Relaxed structures from a DFT study of these cases:
- tricarbonyl(2,3-dimethylbutadiene)ruthenium adsorbed on a full inhibitor layer of butylphosphonic acid (bound by BuPO3H2 → PC4H10O3* + ½ H2; 5.6 per nm²) on bare TiN(100)
- the reaction [C4H10O3P]* + Ru(dmbd)(CO)3 → [C4H10O3P]Ru(dmbd)(CO)2* + CO (Ru(dmbd)(CO)3 = tricarbonyl(2,3-dimethylbutadiene)ruthenium) at a full inhibitor layer of butylphosphonic acid (bound by BuPO3H2 → PC4H10O3* + ½ H2; 5.6 per nm²) on bare TiN(100)
- the reaction Ru(dmbd)(CO)3 → Ru(CO)3* + dmbd* (Ru(dmbd)(CO)3 = tricarbonyl(2,3-dimethylbutadiene)ruthenium) at a full inhibitor layer of butylphosphonic acid (bound by BuPO3H2 → PC4H10O3* + ½ H2; 5.6 per nm²) on bare TiN(100)
- the reaction Ru(dmbd)(CO)3 → Ru(dmbd)(CO)2* + CO* (Ru(dmbd)(CO)3 = tricarbonyl(2,3-dimethylbutadiene)ruthenium) at a full inhibitor layer of butylphosphonic acid (bound by BuPO3H2 → PC4H10O3* + ½ H2; 5.6 per nm²) on bare TiN(100)
- tricarbonyl(2,3-dimethylbutadiene)ruthenium adsorbed on a full inhibitor layer of butylphosphonic acid (bound by BuPO3H2 → PC4H10O3* + ½ H2; 5.6 per nm²), less one molecule per cell, on bare TiN(100)
- the reaction Ru(dmbd)(CO)3 → Ru(dmbd)(CO)2* + CO* (Ru(dmbd)(CO)3 = tricarbonyl(2,3-dimethylbutadiene)ruthenium) at a full inhibitor layer of butylphosphonic acid (bound by BuPO3H2 → PC4H10O3* + ½ H2; 5.6 per nm²), less one molecule per cell, on bare TiN(100)
- the reaction Ru(dmbd)(CO)3 → Ru(CO)3* + dmbd* (Ru(dmbd)(CO)3 = tricarbonyl(2,3-dimethylbutadiene)ruthenium) at a full inhibitor layer of butylphosphonic acid (bound by BuPO3H2 → PC4H10O3* + ½ H2; 5.6 per nm²), less one molecule per cell, on bare TiN(100)

They can include metastable forms and reference structures, such as a clean host or a free molecule. Learned potentials proposed many of the starting structures, and made any amorphous part.

A slab (C45H100N80O30P9RuTi80), relaxed in r2SCAN+rVV10 with the first 80 atoms held:
345
Lattice="13.3585 0 0 0 13.3585 0 0 0 32.5" pbc="T T F"
N 0 0 6
N 6.679 0 6
Ti 4.676 0.668 6
Ti 11.355 0.668 6
N 2.672 1.336 6
N 9.351 1.336 6
Ti 0.668 2.004 6
Ti 7.347 2.004 6
N 5.343 2.672 6
N 12.023 2.672 6
Ti 3.34 3.34 6
Ti 10.019 3.34 6
N 1.336 4.008 6
N 8.015 4.008 6
Ti 6.011 4.676 6
Ti 12.691 4.676 6
N 4.008 5.343 6
N 10.687 5.343 6
Ti 2.004 6.011 6
Ti 8.683 6.011 6
N 0 6.679 6
N 6.679 6.679 6
Ti 4.676 7.347 6
Ti 11.355 7.347 6
N 2.672 8.015 6
N 9.351 8.015 6
Ti 0.668 8.683 6
Ti 7.347 8.683 6
N 5.343 9.351 6
N 12.023 9.351 6
Ti 3.34 10.019 6
Ti 10.019 10.019 6
N 1.336 10.687 6
N 8.015 10.687 6
Ti 6.011 11.355 6
Ti 12.691 11.355 6
N 4.008 12.023 6
N 10.687 12.023 6
Ti 2.004 12.691 6
Ti 8.683 12.691 6
Ti 0 0 8.112
Ti 6.679 0 8.112
N 4.676 0.668 8.112
N 11.355 0.668 8.112
Ti 2.672 1.336 8.112
Ti 9.351 1.336 8.112
N 0.668 2.004 8.112
N 7.347 2.004 8.112
Ti 5.343 2.672 8.112
Ti 12.023 2.672 8.112
N 3.34 3.34 8.112
N 10.019 3.34 8.112
Ti 1.336 4.008 8.112
Ti 8.015 4.008 8.112
N 6.011 4.676 8.112
N 12.691 4.676 8.112
Ti 4.008 5.343 8.112
Ti 10.687 5.343 8.112
N 2.004 6.011 8.112
N 8.683 6.011 8.112
Ti 0 6.679 8.112
Ti 6.679 6.679 8.112
N 4.676 7.347 8.112
N 11.355 7.347 8.112
Ti 2.672 8.015 8.112
Ti 9.351 8.015 8.112
N 0.668 8.683 8.112
N 7.347 8.683 8.112
Ti 5.343 9.351 8.112
Ti 12.023 9.351 8.112
N 3.34 10.019 8.112
N 10.019 10.019 8.112
Ti 1.336 10.687 8.112
Ti 8.015 10.687 8.112
N 6.011 11.355 8.112
N 12.691 11.355 8.112
Ti 4.008 12.023 8.112
Ti 10.687 12.023 8.112
N 2.004 12.691 8.112
N 8.683 12.691 8.112
Ti 4.676 0.674 10.235
Ti 11.354 0.662 10.226
Ti 0.667 2.007 10.232
Ti 7.352 2.006 10.226
Ti 3.337 3.335 10.227
Ti 10.019 3.339 10.224
N 8.013 4.004 10.25
Ti 6 4.658 10.223
Ti 12.685 4.672 10.225
N 4.002 5.343 10.249
N 10.689 5.344 10.246
Ti 1.995 6.015 10.237
Ti 8.693 5.985 10.211
N 6.678 6.679 10.232
Ti 11.376 7.346 10.22
Ti 4.656 7.35 10.216
N 9.351 8.015 10.233
Ti 0.679 8.684 10.226
Ti 7.334 8.712 10.216
Ti 3.349 10.023 10.239
Ti 10.026 10.038 10.214
Ti 6.014 11.352 10.224
Ti 12.694 11.359 10.229
Ti 2.007 12.688 10.227
Ti 8.678 12.686 10.23
N 0.003 0.002 10.259
N 6.679 0.001 10.259
N 2.671 1.335 10.26
N 9.351 1.334 10.26
N 5.343 2.668 10.258
N 12.021 2.669 10.259
N 1.334 4.01 10.259
N 0.003 6.679 10.259
N 2.671 8.018 10.261
N 5.341 9.351 10.255
N 12.027 9.353 10.25
N 1.341 10.687 10.26
N 8.017 10.69 10.26
N 4.012 12.025 10.263
N 10.688 12.027 10.257
Ti 6.683 6.679 12.21
Ti 9.345 8.012 12.209
N 11.359 0.65 12.287
N 4.67 0.688 12.312
N 0.656 2.022 12.308
N 7.353 1.993 12.293
N 3.342 3.329 12.296
N 10.007 3.353 12.295
N 6.002 4.7 12.305
N 12.69 4.662 12.288
Ti 3.997 5.343 12.339
Ti 10.667 5.346 12.347
N 1.994 6.03 12.325
N 8.674 6.027 12.33
N 4.69 7.326 12.286
N 11.332 7.368 12.299
N 0.676 8.668 12.29
N 7.36 8.667 12.34
Ti 12.027 9.359 12.342
N 3.345 10.033 12.329
N 10.026 9.992 12.28
N 6.023 11.334 12.286
N 12.686 11.371 12.305
N 2.014 12.676 12.291
N 8.677 12.703 12.303
Ti 6.691 0.001 12.378
Ti 13.357 0.001 12.364
Ti 2.678 1.341 12.383
Ti 9.346 1.341 12.37
Ti 5.351 2.683 12.365
Ti 12.023 2.672 12.385
Ti 1.327 4.016 12.359
Ti 8.02 4.022 12.372
Ti 13.353 6.684 12.383
Ti 2.684 8.019 12.369
Ti 5.367 9.34 12.381
Ti 1.348 10.686 12.379
Ti 8.01 10.668 12.404
Ti 4.012 12.024 12.369
Ti 10.687 12.019 12.385
O 2.48 1.224 14.363
O 9.536 1.416 14.447
O 11.826 2.534 14.361
O 7.87 3.944 14.354
O 3.808 5.218 14.41
O 10.806 5.402 14.401
O 13.078 6.599 14.366
O 5.269 9.155 14.382
O 12.232 9.466 14.427
O 1.17 10.561 14.365
O 8.22 10.722 14.405
O 10.506 11.867 14.356
O 6.524 13.245 14.355
O 0.194 0.095 14.453
O 5.567 2.833 14.462
O 1.499 4.134 14.459
O 2.945 8.095 14.481
O 4.228 12.137 14.458
H 11.526 8.364 15.149
P 1.298 0.83 15.232
P 10.643 2.14 15.232
P 6.645 3.654 15.199
H 5.15 5.173 15.153
P 11.833 6.248 15.164
P 4.063 8.83 15.245
P 13.34 10.178 15.225
P 9.307 11.44 15.197
P 5.338 12.878 15.23
H 8.881 0.171 15.315
H 4.969 1.633 15.293
H 0.84 2.918 15.309
H 10.148 4.218 15.307
P 2.576 4.869 15.258
H 2.27 6.987 15.297
H 3.645 10.939 15.279
H 12.916 12.267 15.313
O 11.109 7.565 15.621
O 6.01 5.02 15.658
O 4.789 0.837 15.881
O 0.732 2.129 15.911
O 10.09 3.434 15.923
O 2.036 6.195 15.885
O 3.497 10.144 15.881
O 12.776 11.471 15.91
O 8.762 12.735 15.908
H 10.08 9.444 16.145
H 0.636 8.156 16.243
H 11.291 0.135 16.296
H 6.034 10.901 16.306
H 1.985 12.199 16.298
H 7.458 1.812 16.356
H 3.229 2.89 16.373
H 12.537 4.368 16.368
H 4.794 6.872 16.389
C 11.163 1.165 16.64
C 0.493 9.174 16.615
C 9.812 10.413 16.565
C 5.865 11.926 16.649
C 1.838 13.227 16.642
C 7.175 2.817 16.689
C 3.086 3.926 16.692
C 12.336 5.406 16.656
C 4.624 7.908 16.683
H 2.827 0.27 16.875
H 12.155 1.548 16.889
H 13.301 5.847 16.922
H 5.616 8.324 16.898
H 1.483 9.56 16.874
H 6.847 12.339 16.886
H 8.103 3.312 16.98
H 4.073 4.317 16.956
H 10.726 10.863 16.958
H 7.874 9.769 17.271
H 9.248 0.889 17.617
H 5.255 2.331 17.578
H 10.384 5.111 17.56
H 11.969 8.757 17.6
H 1.163 3.669 17.658
H 2.748 7.585 17.699
C 8.787 10.215 17.678
H 3.986 11.557 17.664
H 13.31 12.9 17.657
C 11.378 5.465 17.842
C 12.942 9.188 17.845
C 10.255 1.221 17.87
C 6.22 2.739 17.878
C 2.169 4.007 17.914
C 3.738 7.987 17.925
C 4.968 11.978 17.885
C 0.951 13.268 17.887
H 8.504 11.185 18.101
H 0.841 0.946 18.225
H 10.171 2.256 18.216
H 2.084 5.051 18.238
H 11.261 6.504 18.167
H 3.598 9.036 18.208
H 12.763 10.222 18.159
H 4.811 13.022 18.174
H 6.041 3.745 18.272
H 9.639 8.36 18.337
H 7.044 0.871 18.525
H 12.117 3.608 18.63
H 1.716 11.407 18.636
H 10.948 12.687 18.613
H 2.87 2.135 18.696
H 0.435 7.391 18.664
H 5.811 10.192 18.728
H 4.504 6.179 18.814
C 9.349 9.321 18.778
C 10.799 0.347 18.994
C 6.81 1.848 18.967
C 11.91 4.623 18.995
C 0.21 8.412 18.998
C 1.547 12.426 19.009
C 2.705 3.157 19.06
C 4.324 7.221 19.107
C 5.587 11.216 19.051
O 7.763 5.635 19.153
H 1.175 8.864 19.248
H 10.272 9.773 19.161
H 11.791 0.709 19.283
H 7.768 2.265 19.297
H 12.875 5.027 19.322
H 6.554 11.667 19.303
H 2.536 12.819 19.267
H 3.69 3.532 19.361
H 5.307 7.638 19.36
H 7.461 8.615 19.577
H 4.933 1.224 19.861
H 10.017 4.063 19.884
C 8.383 9.086 19.929
H 0.797 2.724 19.994
H 11.734 7.877 20.029
H 13.053 11.944 20.032
H 8.91 13.251 19.961
H 2.446 6.804 20.107
H 3.742 10.703 20.069
C 9.89 0.306 20.215
C 5.892 1.654 20.163
C 10.949 4.56 20.169
C 12.69 8.362 20.24
C 1.776 3.128 20.265
C 7.489 5.615 20.264
C 3.41 7.271 20.324
C 4.703 11.175 20.289
C 0.675 12.374 20.255
H 8.107 10.024 20.418
H 10.69 5.567 20.507
H 9.728 1.309 20.62
H 3.217 8.305 20.624
H 12.474 9.369 20.608
H 0.509 0.017 20.661
H 5.681 2.606 20.653
H 1.621 4.134 20.664
H 8.818 8.428 20.685
H 4.496 12.182 20.659
H 6.338 0.984 20.902
H 11.38 4.016 21.014
H 13.176 7.809 21.048
H 1.137 11.769 21.038
H 10.318 13.049 21.01
H 2.187 2.515 21.069
H 5.176 10.61 21.095
H 3.842 6.755 21.18
C 5.334 4.781 22.111
Ru 7.075 5.564 22.141
H 9.119 3.731 22.186
O 4.303 4.279 22.167
H 7.615 2.718 22.338
C 6.395 7.338 22.309
O 6.042 8.422 22.438
H 9.812 5.55 22.495
C 8.107 3.657 22.565
C 9.037 6.153 22.949
H 9.288 7.206 23.03
C 7.755 4.28 23.811
C 8.241 5.605 24.016
H 6.269 2.82 24.298
C 6.873 3.576 24.799
H 7.998 7.475 25.024
C 7.924 6.41 25.241
H 6.208 4.251 25.335
H 7.495 3.061 25.537
H 6.931 6.208 25.639
H 8.652 6.184 26.026

A slab (C45H100N80O30P9RuTi80), relaxed in r2SCAN+rVV10 with the first 80 atoms held:
345
Lattice="13.3585 0 0 0 13.3585 0 0 0 32.5" pbc="T T F"
N 0 0 6
N 6.679 0 6
Ti 4.676 0.668 6
Ti 11.355 0.668 6
N 2.672 1.336 6
N 9.351 1.336 6
Ti 0.668 2.004 6
Ti 7.347 2.004 6
N 5.343 2.672 6
N 12.023 2.672 6
Ti 3.34 3.34 6
Ti 10.019 3.34 6
N 1.336 4.008 6
N 8.015 4.008 6
Ti 6.011 4.676 6
Ti 12.691 4.676 6
N 4.008 5.343 6
N 10.687 5.343 6
Ti 2.004 6.011 6
Ti 8.683 6.011 6
N 0 6.679 6
N 6.679 6.679 6
Ti 4.676 7.347 6
Ti 11.355 7.347 6
N 2.672 8.015 6
N 9.351 8.015 6
Ti 0.668 8.683 6
Ti 7.347 8.683 6
N 5.343 9.351 6
N 12.023 9.351 6
Ti 3.34 10.019 6
Ti 10.019 10.019 6
N 1.336 10.687 6
N 8.015 10.687 6
Ti 6.011 11.355 6
Ti 12.691 11.355 6
N 4.008 12.023 6
N 10.687 12.023 6
Ti 2.004 12.691 6
Ti 8.683 12.691 6
Ti 0 0 8.112
Ti 6.679 0 8.112
N 4.676 0.668 8.112
N 11.355 0.668 8.112
Ti 2.672 1.336 8.112
Ti 9.351 1.336 8.112
N 0.668 2.004 8.112
N 7.347 2.004 8.112
Ti 5.343 2.672 8.112
Ti 12.023 2.672 8.112
N 3.34 3.34 8.112
N 10.019 3.34 8.112
Ti 1.336 4.008 8.112
Ti 8.015 4.008 8.112
N 6.011 4.676 8.112
N 12.691 4.676 8.112
Ti 4.008 5.343 8.112
Ti 10.687 5.343 8.112
N 2.004 6.011 8.112
N 8.683 6.011 8.112
Ti 0 6.679 8.112
Ti 6.679 6.679 8.112
N 4.676 7.347 8.112
N 11.355 7.347 8.112
Ti 2.672 8.015 8.112
Ti 9.351 8.015 8.112
N 0.668 8.683 8.112
N 7.347 8.683 8.112
Ti 5.343 9.351 8.112
Ti 12.023 9.351 8.112
N 3.34 10.019 8.112
N 10.019 10.019 8.112
Ti 1.336 10.687 8.112
Ti 8.015 10.687 8.112
N 6.011 11.355 8.112
N 12.691 11.355 8.112
Ti 4.008 12.023 8.112
Ti 10.687 12.023 8.112
N 2.004 12.691 8.112
N 8.683 12.691 8.112
Ti 4.676 0.675 10.235
Ti 11.354 0.662 10.226
Ti 0.667 2.008 10.232
Ti 7.352 2.006 10.225
Ti 3.337 3.335 10.226
Ti 10.019 3.34 10.224
Ti 6 4.658 10.223
Ti 12.685 4.672 10.225
N 4.001 5.343 10.25
N 10.69 5.344 10.247
Ti 1.995 6.015 10.237
Ti 8.694 5.985 10.211
N 6.679 6.68 10.232
Ti 11.376 7.347 10.221
Ti 4.657 7.35 10.217
N 9.351 8.015 10.234
Ti 0.679 8.683 10.226
Ti 7.334 8.712 10.216
Ti 3.349 10.023 10.239
Ti 10.027 10.038 10.214
Ti 6.014 11.352 10.224
Ti 12.694 11.359 10.229
Ti 2.007 12.688 10.227
Ti 8.678 12.687 10.23
N 0.003 0.002 10.259
N 6.679 0.001 10.259
N 2.671 1.335 10.26
N 9.352 1.334 10.261
N 5.344 2.668 10.258
N 12.021 2.669 10.26
N 1.334 4.01 10.259
N 8.013 4.004 10.25
N 0.002 6.679 10.259
N 2.671 8.018 10.262
N 5.341 9.351 10.255
N 12.028 9.353 10.251
N 1.34 10.687 10.26
N 8.018 10.69 10.26
N 4.012 12.026 10.263
N 10.687 12.027 10.257
Ti 6.683 6.679 12.21
Ti 9.345 8.013 12.209
N 11.359 0.65 12.287
N 4.67 0.688 12.311
N 0.656 2.022 12.307
N 7.354 1.993 12.292
N 3.343 3.329 12.295
N 10.007 3.354 12.295
N 6.003 4.7 12.304
N 12.69 4.661 12.288
Ti 3.997 5.342 12.339
Ti 10.667 5.346 12.348
N 1.995 6.03 12.324
N 8.674 6.027 12.33
N 4.69 7.326 12.286
N 11.333 7.368 12.299
N 0.676 8.668 12.29
N 7.36 8.667 12.339
Ti 12.028 9.358 12.343
N 3.345 10.033 12.328
N 10.026 9.992 12.28
N 6.024 11.334 12.286
N 12.687 11.371 12.305
N 2.014 12.676 12.29
N 8.677 12.704 12.302
Ti 6.69 0.001 12.378
Ti 13.356 0.001 12.364
Ti 2.678 1.342 12.383
Ti 9.346 1.341 12.371
Ti 5.351 2.683 12.364
Ti 12.023 2.672 12.385
Ti 1.327 4.016 12.359
Ti 8.02 4.022 12.372
Ti 13.354 6.684 12.383
Ti 2.685 8.019 12.37
Ti 5.367 9.34 12.381
Ti 1.348 10.686 12.379
Ti 8.01 10.668 12.404
Ti 4.012 12.024 12.37
Ti 10.687 12.019 12.385
O 2.479 1.224 14.363
O 9.536 1.416 14.447
O 11.825 2.535 14.36
O 7.87 3.942 14.354
O 3.81 5.216 14.409
O 10.806 5.403 14.402
O 13.081 6.596 14.366
O 5.269 9.157 14.381
O 12.233 9.465 14.428
O 1.171 10.561 14.366
O 8.22 10.723 14.404
O 10.506 11.868 14.356
O 6.524 13.244 14.355
O 0.193 0.095 14.453
O 5.567 2.831 14.46
O 1.5 4.134 14.459
O 2.946 8.096 14.482
O 4.229 12.135 14.458
P 1.298 0.83 15.232
P 10.643 2.141 15.233
P 6.646 3.651 15.198
H 5.151 5.17 15.153
P 11.837 6.244 15.166
H 11.532 8.36 15.154
P 4.064 8.83 15.246
P 13.34 10.178 15.226
P 9.308 11.441 15.197
P 5.337 12.878 15.231
H 8.882 0.171 15.317
H 4.967 1.633 15.291
H 0.84 2.918 15.308
H 10.147 4.218 15.308
P 2.578 4.867 15.258
H 2.272 6.986 15.298
H 3.644 10.938 15.284
H 12.914 12.266 15.314
O 11.118 7.562 15.63
O 6.01 5.016 15.659
O 4.788 0.837 15.879
O 0.732 2.129 15.911
O 10.09 3.435 15.923
O 2.039 6.193 15.886
O 3.499 10.142 15.886
O 12.776 11.47 15.911
O 8.764 12.735 15.909
H 10.094 9.448 16.137
H 0.631 8.155 16.245
H 11.288 0.136 16.298
H 6.034 10.903 16.31
H 1.984 12.199 16.299
H 7.456 1.805 16.353
H 3.229 2.886 16.371
H 12.534 4.358 16.365
H 4.797 6.869 16.376
C 11.163 1.166 16.64
C 0.494 9.174 16.616
C 9.812 10.411 16.562
C 1.838 13.227 16.642
C 7.174 2.811 16.686
C 3.089 3.922 16.691
C 12.341 5.396 16.655
C 4.628 7.903 16.678
C 5.865 11.928 16.652
H 2.828 0.269 16.874
H 12.155 1.548 16.888
H 13.31 5.831 16.916
H 5.621 8.317 16.894
H 1.486 9.555 16.872
H 6.848 12.341 16.887
H 8.104 3.305 16.978
H 4.077 4.311 16.952
H 10.718 10.866 16.968
H 7.872 9.745 17.241
H 9.249 0.896 17.621
H 5.258 2.32 17.581
H 10.392 5.114 17.57
H 11.97 8.771 17.606
H 1.171 3.66 17.666
H 2.747 7.594 17.689
C 8.778 10.192 17.663
H 3.987 11.565 17.669
H 13.31 12.906 17.659
C 11.39 5.46 17.846
C 12.947 9.193 17.849
C 10.257 1.226 17.872
C 6.221 2.735 17.877
C 2.176 4.005 17.916
C 3.745 7.971 17.922
C 4.97 11.983 17.889
C 0.952 13.271 17.888
H 8.485 11.154 18.096
H 0.846 0.949 18.226
H 10.176 2.262 18.216
H 2.086 5.05 18.234
H 11.283 6.5 18.173
H 3.627 9.016 18.23
H 12.778 10.228 18.166
H 4.816 13.028 18.178
H 6.038 3.742 18.264
H 9.64 8.335 18.304
H 7.045 0.872 18.539
H 12.113 3.595 18.63
H 1.71 11.407 18.637
H 10.936 12.69 18.62
H 2.888 2.14 18.706
H 0.421 7.385 18.662
H 5.808 10.195 18.732
H 4.476 6.125 18.757
C 9.336 9.286 18.756
C 10.8 0.354 18.997
C 6.819 1.855 18.97
C 11.923 4.613 18.995
C 0.211 8.408 18.999
C 1.547 12.427 19.009
C 2.721 3.164 19.065
C 4.318 7.162 19.082
C 5.588 11.219 19.054
O 7.727 5.554 19.2
H 1.183 8.849 19.245
H 10.25 9.741 19.156
H 11.799 0.707 19.276
H 7.782 2.274 19.285
H 12.896 5.006 19.311
H 5.309 7.552 19.344
H 6.556 11.668 19.305
H 2.538 12.815 19.264
H 3.706 3.544 19.358
H 7.445 8.55 19.521
H 4.95 1.252 19.895
H 10.032 4.082 19.907
C 8.358 9.025 19.891
H 0.818 2.734 20.011
H 11.731 7.898 20.036
H 13.053 11.957 20.038
H 8.915 13.284 19.982
H 2.427 6.771 20.066
H 3.744 10.71 20.075
C 9.901 0.329 20.225
C 5.914 1.683 20.179
C 10.974 4.566 20.18
C 12.696 8.369 20.244
C 1.799 3.139 20.275
C 7.456 5.565 20.313
C 3.407 7.192 20.301
C 4.705 11.183 20.293
C 0.678 12.382 20.258
H 8.067 9.952 20.391
H 10.735 5.577 20.519
H 9.755 1.337 20.626
H 3.253 8.217 20.649
H 8.791 8.358 20.641
H 12.496 9.378 20.615
H 0.521 0.026 20.664
H 5.714 2.643 20.657
H 1.646 4.146 20.672
H 4.497 12.192 20.659
H 6.367 1.023 20.924
H 11.406 4.017 21.021
H 13.176 7.807 21.049
H 1.139 11.774 21.04
H 10.329 13.072 21.02
H 2.214 2.529 21.079
H 3.821 6.621 21.132
H 5.178 10.621 21.1
C 5.346 4.745 22.222
Ru 7.07 5.567 22.194
H 9.145 3.772 22.252
O 4.327 4.224 22.309
C 6.356 7.332 22.312
O 5.979 8.41 22.407
H 7.665 2.74 22.487
H 9.811 5.614 22.469
C 8.147 3.695 22.664
C 9.042 6.222 22.927
H 9.277 7.28 22.961
C 7.818 4.36 23.894
C 8.285 5.701 24.034
H 6.376 2.892 24.481
C 6.976 3.682 24.933
H 8.02 7.605 24.969
C 7.987 6.549 25.234
H 6.309 4.366 25.454
H 7.626 3.213 25.678
H 7.016 6.335 25.677
H 8.75 6.381 26
